Relaxed point defects in LaAlCu2S4 (P3121)

Each is one defect in a periodic cell, named by the atoms that it adds and removes. Nearby atoms may have rearranged, and its site needn't be the most stable one. Unless it was free, the lattice is the bulk crystal's, which may come from another functional.

La in place of one S atom (Al9Cu18La10S35, charge +3), loosely relaxed in r2SCAN+rVV10:
72
Lattice="9.0889 5.2475 0 0 10.4949 0 0 0 14.9771" pbc="T T T"
S 7.361 5.805 0.016
Al 8.22 14.227 0.015
S 1.347 9.291 0.145
S 4.273 11.064 0.114
Cu 5.312 5.664 1.157
Cu 8.391 10.838 1.183
Cu 2.346 10.827 1.487
S 1.597 2.455 1.744
S 4.568 7.753 1.718
S 7.603 12.897 1.688
La 7.745 7.605 2.389
La 4.704 12.95 2.356
La 1.624 7.523 2.499
S 6.203 5.117 3.197
S 0.07 5.069 3.278
S 3.14 10.488 3.721
Cu 7.691 13.973 3.656
Cu 1.522 3.423 3.817
Cu 4.522 8.704 3.782
S 0.269 1.8 4.923
Al 4.773 5.21 4.87
S 3.422 6.945 4.946
S 3.467 3.346 4.984
S 0.365 8.658 5.02
Al 7.847 10.512 5.034
S 6.57 12.388 5.017
S 6.309 8.858 5.177
Al 1.498 10.511 5.483
Cu 1.569 6.982 6.146
Cu 7.566 7.148 6.19
La 4.513 10.972 6.19
Cu 5.417 3.241 6.454
S 6.248 5.316 6.658
S 0.093 5.401 6.78
La 1.416 2.918 7.523
La 4.723 7.564 7.628
La 8.163 13.372 7.706
Cu 2.133 10.288 7.935
S 1.831 7.97 8.223
S 4.321 2.662 8.291
S 7.589 7.987 8.299
Cu 5.37 4.655 8.778
Cu 8.33 10.078 8.829
S 4.35 9.868 9.337
S 1.34 1.013 9.853
S 1.25 4.645 10.021
S 7.331 4.621 9.982
Al 8.236 6.683 10
S 7.337 11.668 9.999
Al 5.133 11.864 9.953
S 4.342 6.22 10.091
Al 2.152 6.692 10.063
Cu 5.078 8.305 10.935
Cu 2.119 2.869 11.084
Cu 8.224 13.46 11.181
S 7.298 7.837 11.664
S 1.295 7.886 11.717
S 4.279 12.878 11.718
La 5.805 5.222 12.535
La 8.762 10.459 12.508
La 2.642 10.494 12.569
S 4.322 8.005 13.132
S 1.264 2.581 13.218
S 7.351 13.121 13.259
Cu 8.186 7.453 13.745
Cu 2.197 7.502 13.825
Cu 5.19 12.687 13.829
Al 2.112 3.71 14.946
S 4.319 4.076 14.91
Al 5.144 9.019 14.947
S 1.3 5.795 14.973
S 7.36 9.282 14.951

La in place of one S atom (Al9Cu18La10S35, charge +5), loosely relaxed in r2SCAN+rVV10:
72
Lattice="9.0889 5.2475 0 0 10.4949 0 0 0 14.9771" pbc="T T T"
S 7.386 5.776 0.045
Al 8.226 14.193 0.033
S 4.23 11.067 0.105
S 1.363 9.196 0.16
Cu 5.33 5.635 1.156
Cu 8.355 10.805 1.154
Cu 2.204 10.807 1.47
S 4.597 7.719 1.721
S 7.605 12.861 1.703
S 1.568 2.472 1.769
La 7.67 7.642 2.345
La 4.765 12.996 2.325
La 1.672 7.289 2.391
S 6.223 5.106 3.209
S 9.051 10.279 3.284
S 3.36 10.524 3.517
Cu 7.734 13.979 3.673
Cu 1.508 3.492 3.823
Cu 4.581 8.65 3.777
Al 1.188 10.544 4.019
Al 4.808 5.214 4.892
S 3.468 6.956 4.943
S 0.517 8.658 4.872
S 0.353 1.821 5.001
S 3.437 3.378 5.008
Al 7.769 10.551 5.062
S 6.475 12.396 5.052
S 6.24 8.91 5.287
Cu 1.607 6.964 6.091
La 4.298 11.044 6.104
Cu 7.57 7.147 6.156
Cu 5.381 3.257 6.507
S 6.263 5.315 6.686
S 0.055 5.519 6.779
La 1.411 3.146 7.58
La 4.799 7.573 7.717
La 8.19 13.481 7.696
S 1.881 7.951 8.17
S 4.25 2.567 8.277
S 7.634 8.036 8.268
Cu 5.325 4.596 8.788
Cu 8.308 10.138 8.834
Cu 2.311 9.874 9.144
S 4.501 9.823 9.6
S 1.332 1.2 9.822
S 7.325 4.646 9.965
Al 8.201 6.709 9.987
S 7.368 11.778 9.953
Al 5.167 11.924 10.007
S 1.221 4.692 10.055
S 4.341 6.181 10.119
Al 2.17 6.71 10.076
Cu 5.143 8.209 11.061
Cu 2.123 2.95 11.153
Cu 8.248 13.522 11.2
S 4.293 2.48 11.731
S 7.327 7.836 11.686
S 1.33 7.986 11.676
La 8.687 10.45 12.497
La 5.815 5.2 12.566
La 2.717 10.499 12.591
S 1.26 2.504 13.23
S 4.311 7.924 13.186
S 7.365 13.103 13.261
Cu 2.162 7.433 13.764
Cu 8.182 7.425 13.766
Cu 5.196 12.674 13.828
Al 2.107 3.662 14.915
S 4.307 4.071 14.917
S 1.249 5.732 14.908
S 7.322 9.266 14.925
Al 5.111 9.012 14.953

La in place of one S atom (Al9Cu18La10S35, charge -1), relaxed in r2SCAN+rVV10:
72
Lattice="9.0889 5.2475 0 0 10.4949 0 0 0 14.9771" pbc="T T T"
Al 2.141 3.652 0.026
S 4.359 4.017 0.047
S 1.331 5.745 0.041
S 7.401 5.805 -0.001
S 4.295 11.026 0.035
Al 8.335 14.277 0.002
S 1.454 9.252 0.138
Cu 8.357 10.889 1.137
Cu 5.396 5.622 1.238
Cu 2.404 10.849 1.466
S 1.372 2.352 1.652
S 7.78 12.999 1.733
S 4.601 7.731 1.758
La 4.978 12.769 2.36
La 7.681 7.688 2.469
La 1.688 7.546 2.593
S 9.086 10.406 3.241
S 6.413 5.229 3.255
Cu 1.261 3.395 3.749
S 3.233 10.608 3.651
Cu 4.59 8.83 3.771
Cu 7.742 13.993 3.792
S 3.417 3.991 3.927
Al 4.873 5.385 4.861
S 0.188 1.793 4.958
S 0.503 8.729 5.013
Al 7.818 10.586 5.033
Cu 2.981 2.219 5.137
S 3.526 7.162 5.077
S 6.388 8.862 5.139
S 6.516 12.417 5.058
Al 1.613 10.648 5.595
Cu 1.593 7.02 6.204
Cu 7.477 7.074 6.273
La 4.559 10.935 6.494
S 6.153 5.261 6.692
S 0.15 5.365 6.722
La 1.517 2.765 7.612
La 7.902 13.33 7.553
La 4.716 7.685 7.772
Cu 1.998 10.194 7.99
S 4.563 2.66 8.255
S 1.688 7.955 8.304
S 7.618 7.986 8.354
Cu 8.331 10.122 8.748
Cu 5.326 4.732 8.77
S 4.34 9.879 9.811
S 1.395 0.984 9.942
S 1.261 4.627 10.033
S 7.338 4.626 9.997
Al 8.286 6.65 10.023
S 7.434 11.684 10.048
Al 5.223 11.932 10.009
Al 2.153 6.675 10.068
S 4.349 6.24 10.176
Cu 2.191 2.891 11.112
Cu 5.222 8.286 11.142
Cu 8.265 13.519 11.245
S 4.373 2.549 11.734
S 7.4 7.821 11.7
S 1.338 7.87 11.755
La 2.806 10.426 12.423
La 5.866 5.178 12.535
La 8.84 10.437 12.503
S 1.363 2.544 13.225
S 4.38 7.827 13.238
S 7.423 13.089 13.32
Cu 2.216 7.43 13.831
Cu 8.286 7.449 13.764
Cu 5.247 12.694 13.836
S 7.37 9.289 14.924
Al 5.166 8.973 14.969

La in place of one S atom (Al9Cu18La10S35, charge +2, atomic moments summing to 0.5 μB), loosely relaxed in r2SCAN+rVV10:
72
Lattice="9.0889 5.2475 0 0 10.4949 0 0 0 14.9771" pbc="T T T"
Al 2.151 3.747 0.034
S 4.373 4.045 0.035
S 1.33 5.829 0.021
Cu 2.356 10.881 1.104
Cu 5.414 5.624 1.222
Cu 8.401 10.874 1.225
S 4.611 7.703 1.642
S 1.537 2.392 1.701
S 7.683 12.978 1.724
La 7.691 7.761 2.172
La 1.643 7.702 2.417
La 4.721 12.781 2.387
S 3.274 10.361 3.141
S 0.162 4.879 3.24
S 6.206 5.246 3.392
Cu 4.643 8.67 3.709
Cu 7.57 13.975 3.79
Cu 1.174 2.722 4.068
Al 1.843 10.951 4.735
S 3.282 3.423 4.833
S 3.253 7.147 4.843
Al 4.485 5.299 4.865
S 6.503 8.61 4.931
S 0.367 9.115 4.947
Al 7.829 10.426 4.91
S 6.468 12.224 4.871
La 7.91 6.208 5.724
Cu 1.392 7.303 6.077
Cu 4.586 12.404 6.069
S 0.131 5.482 6.644
S 3.162 10.718 6.562
S 5.555 5.461 6.799
La 4.613 8.211 7.389
La 7.613 13.151 7.446
La 1.87 2.997 7.545
S 7.711 8.02 8.04
S 4.669 2.702 8.234
S 1.56 8.172 8.207
Cu 0.14 10.038 8.589
Cu 8.398 10.107 8.699
Cu 2.513 10.313 8.687
Cu 5.278 4.734 8.965
S 1.325 4.747 9.896
S 7.363 4.76 9.935
S 4.337 6.507 9.944
Al 2.141 6.843 9.932
Al 8.194 6.889 9.902
S 1.339 1.289 9.959
S 4.364 9.943 9.956
S 7.433 11.678 9.992
Al 5.232 11.983 10.01
Cu 5.227 8.268 11.14
Cu 8.235 13.589 11.14
Cu 2.207 3.162 11.192
S 7.402 7.987 11.646
S 4.36 2.683 11.663
S 1.316 7.945 11.669
La 5.755 5.285 12.467
La 2.746 10.52 12.46
La 8.874 10.547 12.456
S 1.337 2.661 13.235
S 4.348 7.847 13.201
S 7.385 13.117 13.215
Cu 2.19 7.462 13.748
Cu 8.249 7.521 13.741
Cu 5.224 12.773 13.749
S 7.369 9.407 14.839
S 7.369 5.819 14.909
Al 5.165 9.002 14.9
S 1.337 9.299 14.909
S 4.343 11.075 14.888
Al 8.223 14.241 14.933

La in place of one S atom (Al9Cu18La10S35, charge +4, atomic moments summing to 0.6 μB), loosely relaxed in r2SCAN+rVV10:
72
Lattice="9.0889 5.2475 0 0 10.4949 0 0 0 14.9771" pbc="T T T"
S 7.391 5.772 0.03
Al 8.244 14.198 0.021
S 1.37 9.224 0.08
S 4.262 11.055 0.076
Cu 5.347 5.639 1.159
Cu 8.373 10.808 1.176
Cu 2.13 10.814 1.456
S 4.59 7.708 1.729
S 7.627 12.877 1.705
S 1.636 2.521 1.76
La 4.741 12.966 2.318
La 1.635 7.388 2.421
La 7.769 7.56 2.377
S 6.213 5.086 3.21
S 9.065 10.286 3.303
S 3.268 10.505 3.477
Cu 7.763 13.979 3.683
Cu 1.47 3.453 3.849
Cu 4.569 8.683 3.763
Al 0.957 10.543 3.836
Al 4.802 5.23 4.886
S 3.435 3.398 4.992
S 3.463 6.972 4.956
S 0.501 8.683 4.974
S 6.431 12.374 5.033
S 0.44 1.798 5.142
Al 7.749 10.55 5.057
S 6.216 8.918 5.29
La 4.162 11.059 5.995
Cu 1.597 6.946 6.091
Cu 7.567 7.174 6.144
Cu 5.366 3.251 6.496
S 6.254 5.321 6.681
S 0.03 5.517 6.784
La 1.413 3.154 7.583
La 4.801 7.586 7.723
La 8.188 13.485 7.657
S 1.885 7.935 8.179
S 4.24 2.535 8.258
S 7.623 8.038 8.282
Cu 5.32 4.575 8.774
Cu 8.309 10.132 8.848
Cu 2.29 9.856 9.165
S 4.472 9.814 9.679
S 1.333 1.203 9.824
S 7.332 4.638 9.951
Al 8.203 6.703 9.987
S 7.367 11.778 9.954
Al 5.167 11.921 9.998
S 1.215 4.695 10.076
S 4.349 6.17 10.113
Al 2.178 6.704 10.082
Cu 5.161 8.188 11.083
Cu 2.132 2.948 11.157
Cu 8.26 13.518 11.194
S 4.31 2.504 11.717
S 7.348 7.826 11.697
S 1.346 7.989 11.674
La 8.701 10.451 12.527
La 5.835 5.202 12.552
La 2.762 10.499 12.583
S 1.288 2.522 13.242
S 4.34 7.891 13.204
S 7.382 13.1 13.256
Cu 2.182 7.44 13.759
Cu 8.214 7.429 13.776
Cu 5.219 12.659 13.809
Al 2.14 3.707 14.911
S 4.344 4.07 14.9
S 1.272 5.763 14.928
Al 5.137 8.995 14.971
S 7.351 9.246 14.963

La in place of one Cu atom (Al9Cu17La10S36, charge +2), loosely relaxed in r2SCAN+rVV10:
72
Lattice="9.0889 5.2475 0 0 10.4949 0 0 0 14.9771" pbc="T T T"
S 7.393 5.822 0.021
S 4.347 11.114 0.049
Al 8.268 14.254 0.006
S 1.389 9.306 0.129
Cu 5.325 5.702 1.168
Cu 8.399 10.872 1.151
Cu 2.397 10.91 1.339
S 7.572 12.913 1.623
S 1.628 2.509 1.722
S 4.653 7.815 1.751
La 7.697 7.666 2.312
La 4.721 13.043 2.347
La 1.706 7.469 2.437
S 0.062 5.107 3.243
S 6.158 5.139 3.224
S 3.24 10.553 3.525
Cu 7.672 14.002 3.579
Cu 1.577 3.507 3.778
Cu 4.525 8.706 3.862
S 0.092 1.913 4.706
S 0.447 8.645 4.793
Al 1.375 10.625 4.817
S 3.418 3.374 5.029
Al 4.803 5.149 4.987
S 3.474 6.944 4.971
Al 7.831 10.604 4.992
S 6.629 12.491 5.007
S 6.275 8.981 5.275
Cu 1.6 7.089 6.142
La 4.492 11.247 6.102
Cu 7.513 7.149 6.169
S 6.246 5.327 6.697
S 0.106 5.49 6.731
S 1.9 10.881 6.958
La 1.548 3.11 7.551
La 7.988 13.448 7.562
La 4.774 7.685 7.678
S 4.595 2.7 8.197
S 1.775 7.903 8.281
S 7.723 8.019 8.283
Cu 5.404 4.749 8.768
Cu 8.36 10.153 8.781
Cu 2.432 9.961 8.98
S 4.541 9.873 9.707
S 7.422 4.681 9.939
Al 8.298 6.738 10.024
S 7.44 11.758 9.985
Al 5.23 11.998 9.962
S 1.393 1.128 10.134
S 1.271 4.661 10.052
S 4.385 6.255 10.122
Al 2.188 6.682 10.09
Cu 5.198 8.246 11.112
Cu 2.219 3.013 11.204
Cu 8.315 13.552 11.171
S 4.39 2.568 11.71
S 1.373 7.919 11.73
S 7.382 7.875 11.698
La 5.884 5.222 12.504
La 2.784 10.52 12.514
La 8.803 10.503 12.486
S 4.371 7.914 13.228
S 7.433 13.158 13.232
S 1.336 2.586 13.264
Cu 2.214 7.527 13.831
Cu 8.253 7.469 13.771
Cu 5.275 12.748 13.812
Al 2.16 3.75 14.941
S 4.36 4.131 14.89
Al 5.184 9.053 14.949
S 7.392 9.329 14.89
S 1.313 5.816 14.954

La in place of one Cu atom (Al9Cu17La10S36, charge +1, atomic moments summing to 0.5 μB), loosely relaxed in r2SCAN+rVV10:
72
Lattice="9.0889 5.2475 0 0 10.4949 0 0 0 14.9771" pbc="T T T"
S 7.397 5.832 0.028
Al 8.266 14.262 0.013
S 1.388 9.31 0.123
S 4.347 11.112 0.055
Cu 5.328 5.695 1.172
Cu 8.403 10.88 1.151
Cu 2.393 10.903 1.354
S 7.566 12.92 1.626
S 1.62 2.503 1.717
S 4.634 7.803 1.732
La 7.666 7.68 2.347
La 4.707 13.024 2.395
La 1.697 7.492 2.453
S 0.102 5.13 3.235
S 6.145 5.13 3.231
S 3.228 10.535 3.542
Cu 7.651 13.988 3.608
Cu 1.585 3.504 3.775
Cu 4.516 8.683 3.841
S 0.094 1.898 4.666
S 0.431 8.643 4.818
Al 1.378 10.621 4.849
S 3.457 6.933 4.944
S 3.419 3.359 5.034
Al 4.786 5.144 4.997
Al 7.816 10.606 4.951
S 6.57 12.456 4.991
S 6.319 8.941 5.174
Cu 7.522 7.126 6.147
Cu 1.611 7.078 6.153
La 4.477 11.104 6.177
S 6.249 5.315 6.683
S 0.073 5.503 6.711
S 1.832 10.939 6.992
La 1.604 3.146 7.515
La 7.963 13.453 7.534
La 4.801 7.738 7.656
S 4.632 2.681 8.184
S 1.749 7.922 8.28
S 7.763 8.013 8.261
Cu 5.4 4.75 8.773
Cu 8.351 10.155 8.77
Cu 2.445 9.971 8.968
S 4.522 9.892 9.795
S 7.424 4.686 9.932
S 1.276 4.675 10.04
Al 8.308 6.74 10.016
S 7.442 11.756 9.993
Al 5.233 12.012 9.977
S 4.384 6.259 10.132
Al 2.198 6.705 10.072
S 1.394 1.124 10.162
Cu 5.218 8.236 11.128
Cu 2.221 3.022 11.196
Cu 8.311 13.561 11.175
S 4.396 2.609 11.713
S 1.373 7.928 11.727
S 7.398 7.887 11.689
La 5.88 5.231 12.489
La 2.812 10.518 12.477
La 8.818 10.51 12.486
S 4.376 7.901 13.236
S 7.436 13.158 13.241
S 1.344 2.594 13.265
Cu 2.216 7.531 13.825
Cu 8.261 7.473 13.768
Cu 5.275 12.746 13.816
Al 2.167 3.751 14.949
S 4.366 4.121 14.902
Al 5.185 9.054 14.947
S 7.393 9.333 14.892
S 1.326 5.823 14.961

Cu in place of one S atom (Al9Cu19La9S35, charge +1), relaxed in r2SCAN+rVV10:
72
Lattice="9.0889 5.2475 0 0 10.4949 0 0 0 14.9771" pbc="T T T"
Al 5.203 8.969 0.005
S 1.365 9.308 0.035
S 7.415 9.256 0.017
Al 8.24 14.227 0.011
S 4.417 11.071 0.091
Cu 5.362 5.612 1.185
Cu 8.46 10.889 1.157
Cu 2.367 10.89 1.278
S 1.601 2.496 1.691
S 4.575 7.676 1.689
S 7.662 12.943 1.738
La 7.781 7.575 2.486
La 1.663 7.685 2.542
La 4.717 12.882 2.483
S 6.193 5.067 3.246
S 0.146 5.16 3.263
S 3.182 10.374 3.374
Cu 1.528 3.458 3.783
Cu 4.582 8.648 3.773
Cu 7.601 13.857 3.865
S 6.492 8.696 4.929
Al 7.759 10.536 4.932
S 0.448 1.774 4.976
S 3.43 3.407 4.972
Al 4.798 5.181 4.964
S 3.439 6.955 4.951
S 0.416 8.854 5.053
S 6.302 12.218 5.065
Al 1.973 10.6 5.273
Cu 1.498 7.064 6.018
Cu 7.665 7.067 6.158
Cu 4.101 11.95 6.217
S 6.219 5.379 6.676
S 0.044 5.494 6.695
La 1.602 3.097 7.388
La 4.837 7.957 7.418
La 7.737 13.354 7.437
Cu 2.788 10.375 7.592
S 1.742 8.111 8.11
S 4.566 2.739 8.152
S 7.649 8.098 8.214
Cu 5.338 4.829 8.707
Cu 8.393 10.174 8.784
S 1.38 1.289 9.723
S 4.335 9.938 9.74
S 7.373 4.707 9.91
Al 2.19 6.815 9.923
Al 8.246 6.769 9.899
Cu 1.968 9.631 9.854
Al 5.152 12.019 9.906
S 1.296 4.767 10
S 4.38 6.418 9.964
S 7.368 11.734 9.986
Cu 5.246 8.319 11.035
Cu 2.164 2.997 11.117
Cu 8.26 13.548 11.142
S 1.395 8.14 11.563
S 4.354 2.609 11.684
S 7.4 7.865 11.656
La 5.821 5.251 12.455
La 8.734 10.433 12.47
La 2.876 10.602 12.642
S 1.319 2.584 13.208
S 4.398 7.961 13.162
S 7.436 13.109 13.228
Cu 2.238 7.563 13.715
Cu 8.248 7.45 13.759
Cu 5.266 12.704 13.767
S 1.308 5.847 14.831
Al 2.151 3.773 14.916
S 4.367 4.04 14.921
S 7.375 5.796 14.969

Cu in place of one S atom (Al9Cu19La9S35, charge +3), loosely relaxed in r2SCAN+rVV10:
72
Lattice="9.0889 5.2475 0 0 10.4949 0 0 0 14.9771" pbc="T T T"
S 7.368 5.786 0.049
Al 8.235 14.223 0.013
S 1.363 9.238 0.119
S 4.366 11.068 0.08
Cu 5.333 5.611 1.193
Cu 8.363 10.839 1.172
Cu 2.364 10.905 1.22
S 1.525 2.426 1.727
S 4.544 7.676 1.692
S 7.613 12.908 1.697
La 1.645 7.435 2.424
La 7.669 7.623 2.405
La 4.707 13.021 2.394
S 0.085 5.082 3.257
S 6.178 5.133 3.266
S 3.232 10.457 3.445
Cu 7.667 13.997 3.679
Cu 1.489 3.417 3.776
Cu 4.508 8.506 3.761
Al 1.424 10.546 4.657
Cu 5.064 10.626 4.712
S 3.382 3.475 4.96
Al 4.778 5.219 4.991
S 3.42 6.976 5.025
S 0.387 8.683 4.97
S 6.437 8.717 5.021
Al 7.844 10.469 5.011
S 6.51 12.304 4.956
S 0.368 1.863 5.134
Cu 1.527 7.013 6.144
Cu 4.761 12.68 6.228
Cu 7.563 7.011 6.286
S 6.164 5.31 6.744
S 0.051 5.467 6.782
La 1.602 3.115 7.582
La 4.746 7.885 7.623
La 7.815 13.389 7.63
S 1.676 8.052 8.19
S 4.431 2.704 8.305
S 7.592 8.093 8.291
Cu 5.29 4.774 8.797
Cu 8.352 10.145 8.864
Cu 2.235 9.873 9.264
S 1.338 1.287 9.826
S 4.385 9.872 9.897
S 7.34 4.692 9.957
S 4.326 6.366 10.047
Al 2.13 6.809 10.026
Al 8.208 6.757 9.973
S 7.358 11.746 10.017
Al 5.146 11.962 10.014
S 1.263 4.745 10.058
Cu 2.14 3.005 11.184
Cu 5.215 8.236 11.167
Cu 8.241 13.555 11.191
S 4.322 2.6 11.73
S 7.377 7.853 11.721
S 1.335 8.045 11.685
La 5.807 5.23 12.515
La 8.731 10.464 12.509
La 2.819 10.518 12.555
S 1.301 2.524 13.248
S 4.327 7.865 13.237
S 7.389 13.112 13.255
Cu 8.231 7.425 13.796
Cu 2.147 7.469 13.762
Cu 5.228 12.712 13.804
Al 2.109 3.693 14.949
S 4.315 4.055 14.943
S 1.272 5.77 14.936
Al 5.148 8.977 14.97
S 7.359 9.248 14.973

Cu in place of one S atom (Al9Cu19La9S35, charge -1), relaxed in r2SCAN+rVV10:
72
Lattice="9.0889 5.2475 0 0 10.4949 0 0 0 14.9771" pbc="T T T"
Al 2.158 3.73 0.026
S 4.367 4.005 0.06
Cu 8.413 10.844 1.223
Cu 5.357 5.614 1.258
Cu 2.339 10.806 1.281
S 1.534 2.398 1.704
S 4.628 7.747 1.714
S 7.608 12.912 1.694
La 7.717 7.665 2.28
La 1.676 7.69 2.516
La 4.656 12.749 2.538
S 0.218 5.047 3.248
S 6.243 5.151 3.308
S 3.037 10.411 3.404
Cu 4.61 8.778 3.79
Cu 7.539 13.855 3.781
Cu 1.402 3.036 3.911
S 3.388 3.464 4.929
S 3.444 7.058 4.943
S 6.63 8.59 4.926
S 0.383 8.756 4.883
Al 4.766 5.252 4.968
Al 7.895 10.444 4.962
S 6.456 12.173 4.956
Cu 8.648 7.352 5.091
Al 1.283 10.834 5.227
Cu 1.554 7.146 6.135
Cu 4.589 12.336 6.164
S 0.18 5.423 6.699
S 6.108 5.497 6.734
S 3.093 10.707 6.651
Cu 8.442 6.095 7.056
La 4.72 8.129 7.444
La 7.816 13.464 7.391
La 1.699 2.792 7.506
S 4.626 2.798 8.244
S 1.641 8.075 8.235
S 7.639 8.072 8.231
Cu 2.329 10.203 8.716
Cu 5.34 4.875 8.769
Cu 8.436 10.127 8.767
S 1.345 4.706 9.976
S 7.37 4.733 9.963
S 4.374 6.489 9.974
Al 2.167 6.783 9.961
Al 8.22 6.807 9.966
S 4.348 9.974 9.955
S 7.43 11.736 9.95
Al 5.225 12.025 9.957
S 1.336 1.208 10.055
Cu 2.217 3.049 11.19
Cu 5.232 8.319 11.16
Cu 8.257 13.565 11.152
S 4.387 2.661 11.698
S 1.338 7.93 11.684
S 7.396 7.935 11.699
La 5.796 5.24 12.43
La 8.865 10.513 12.429
La 2.781 10.504 12.451
S 4.363 7.833 13.224
S 7.398 13.093 13.226
S 1.351 2.598 13.262
Cu 2.197 7.47 13.764
Cu 8.257 7.472 13.768
Cu 5.231 12.717 13.786
S 7.34 5.784 14.921
Al 5.165 8.993 14.935
S 7.374 9.346 14.882
S 1.325 5.804 14.971
S 1.325 9.285 14.965
S 4.312 11.048 14.97
Al 8.208 14.209 14.97

Cu in place of one S atom (Al9Cu19La9S35, charge -3), relaxed in r2SCAN+rVV10:
72
Lattice="9.0889 5.2475 0 0 10.4949 0 0 0 14.9771" pbc="T T T"
S 4.327 11.039 0.043
Al 8.233 14.223 0.009
S 1.356 9.266 0.062
Cu 5.358 5.65 1.186
Cu 8.407 10.874 1.192
Cu 2.332 10.816 1.385
S 1.576 2.463 1.675
S 4.587 7.738 1.728
S 7.569 12.928 1.674
La 7.749 7.632 2.496
La 1.675 7.626 2.574
La 4.647 12.828 2.586
S 6.169 5.125 3.256
S 0.085 5.172 3.283
S 3.069 10.439 3.528
Cu 1.56 3.53 3.712
Cu 7.588 13.917 3.732
Cu 4.518 8.762 3.824
S 0.349 1.833 4.872
S 3.405 3.445 4.949
S 0.388 8.701 4.916
S 6.491 8.679 4.863
S 6.384 12.304 4.935
Al 4.754 5.207 4.991
S 3.45 7.012 4.965
Al 7.731 10.531 5.059
Al 1.615 10.54 5.448
Cu 7.63 7.049 6.197
Cu 1.567 7.088 6.159
S 0.164 5.402 6.687
S 6.185 5.369 6.687
Cu 3.421 10.843 7.004
Cu 5.639 11.418 6.953
La 1.547 2.93 7.462
La 4.859 8.212 7.527
La 7.851 13.427 7.461
Cu 1.303 10.383 7.936
Cu 7.398 10.339 8.106
S 4.53 2.723 8.175
S 1.748 8.107 8.198
S 7.723 8.055 8.248
Cu 5.352 4.794 8.729
Al 5.279 11.86 9.786
S 1.41 1.131 9.937
Al 2.209 6.774 9.936
S 1.346 4.712 9.991
S 7.369 4.683 9.985
S 4.412 6.401 10.002
Al 8.304 6.725 9.95
S 4.268 9.886 10.029
S 7.497 11.647 10.028
Cu 2.305 3.038 11.113
Cu 5.286 8.267 11.156
Cu 8.293 13.531 11.176
S 4.465 13.048 11.619
S 1.385 7.923 11.677
S 7.45 7.878 11.671
La 5.825 5.182 12.427
La 2.857 10.505 12.418
La 8.889 10.48 12.404
S 1.386 2.588 13.193
S 4.409 7.831 13.242
S 7.426 13.097 13.245
Cu 2.227 7.485 13.772
Cu 8.302 7.459 13.759
Cu 5.232 12.674 13.752
Al 2.176 3.73 14.932
S 7.405 9.276 14.95
S 4.381 4.022 14.951
S 1.326 5.797 14.956
S 7.385 5.8 14.958
Al 5.194 8.981 14.975

Cu in place of one S atom (Al9Cu19La9S35, charge +2, atomic moments summing to 0.5 μB), relaxed in r2SCAN+rVV10:
72
Lattice="9.0889 5.2475 0 0 10.4949 0 0 0 14.9771" pbc="T T T"
S 7.38 5.783 0.021
S 7.37 9.244 0.021
S 4.365 11.044 0.038
Al 8.231 14.211 0.032
S 1.357 9.228 0.085
Cu 2.344 10.926 1.143
Cu 5.37 5.572 1.198
Cu 8.374 10.854 1.195
S 1.548 2.441 1.736
S 4.538 7.623 1.653
S 7.636 12.925 1.76
La 7.739 7.568 2.431
La 4.7 12.937 2.41
La 1.62 7.547 2.512
S 0.086 5.092 3.279
S 6.21 5.1 3.27
S 3.171 10.373 3.301
Cu 4.552 8.503 3.69
Cu 1.44 3.392 3.829
Cu 7.669 13.943 3.816
S 3.39 3.492 4.917
Al 4.793 5.224 4.973
S 3.412 6.968 4.99
S 6.424 8.7 5
Cu 4.729 10.494 5
Al 7.791 10.483 4.995
S 6.362 12.232 5.017
S 0.449 1.77 5.127
S 0.43 8.82 5.074
Al 1.928 10.564 5.17
Cu 1.492 7.054 6.094
Cu 7.618 7.039 6.247
Cu 4.448 12.487 6.261
S 6.166 5.356 6.727
S 0.03 5.482 6.751
La 1.563 3.103 7.516
La 4.722 7.935 7.561
La 7.803 13.405 7.554
S 1.677 8.044 8.187
S 4.423 2.764 8.302
S 7.574 8.103 8.274
Cu 5.311 4.811 8.771
Cu 8.35 10.157 8.843
Cu 2.238 9.965 9.07
S 1.332 1.307 9.828
S 4.356 9.909 9.878
S 7.351 4.7 9.951
S 1.263 4.752 10.038
S 4.344 6.401 10.019
Al 2.147 6.807 10.012
Al 8.199 6.773 9.955
S 7.356 11.765 9.994
Al 5.144 11.995 9.983
Cu 5.222 8.273 11.132
Cu 2.149 3.03 11.184
Cu 8.241 13.559 11.193
S 4.331 2.619 11.719
S 7.384 7.883 11.705
S 1.331 8.005 11.692
La 5.804 5.237 12.492
La 2.82 10.505 12.506
La 8.771 10.492 12.507
S 1.317 2.537 13.25
S 4.347 7.858 13.207
S 7.394 13.101 13.268
Cu 8.241 7.444 13.781
Cu 2.178 7.454 13.759
Cu 5.229 12.698 13.783
Al 2.122 3.71 14.96
S 4.336 4.025 14.951
S 1.287 5.784 14.963
Al 5.16 8.952 14.959
